Relaxed surfaces of Hf2Te (P4/nmm)

Miller indices refer to the conventional cell with roughly a = 3.7 Å, c = 10.8 Å. A slab's termination, or an adsorbate's site, needn't be the most stable one. Unless it was free, the lattice is the bulk crystal's, which may come from another functional.

A (001) slab (4 Hf and 2 Te atoms), relaxed in r2SCAN:
6
Lattice="3.7901 0 0 0 3.7901 0 0 0 22.3978" pbc="T T F"
Te 0.948 0.948 7.489
Hf 2.843 2.843 8.809
Hf 0.948 0.948 10.547
Hf 2.843 2.843 11.851
Hf 0.948 0.948 13.588
Te 2.843 2.843 14.908

A (103) slab (20 Hf and 10 Te atoms), relaxed in r2SCAN:
30
Lattice="3.7901 0 0 0 15.5506 0 0 0 27.5723" pbc="T T F"
Hf 0.948 2.422 7.774
Hf 2.843 4.85 7.771
Te 0.948 7.203 7.778
Te 2.843 0.139 7.875
Hf 0.948 4.308 10.012
Hf 2.843 6.65 9.952
Hf 0.948 15.071 10.118
Hf 2.843 2.093 10.251
Te 2.843 12.785 10.341
Te 0.948 6.434 12.19
Hf 0.948 1.518 12.461
Hf 2.843 4.141 12.605
Hf 0.948 12.196 12.57
Hf 2.843 14.769 12.676
Te 2.843 9.894 12.764
Te 0.948 3.502 14.809
Hf 0.948 14.177 14.896
Hf 2.843 1.2 15.002
Hf 0.948 9.255 14.968
Hf 2.843 11.878 15.112
Te 2.843 6.962 15.382
Te 0.948 0.611 17.232
Hf 0.948 11.303 17.321
Hf 2.843 13.876 17.455
Hf 0.948 6.746 17.62
Hf 2.843 9.088 17.56
Te 0.948 13.257 19.697
Te 2.843 6.193 19.794
Hf 0.948 8.546 19.801
Hf 2.843 10.974 19.798
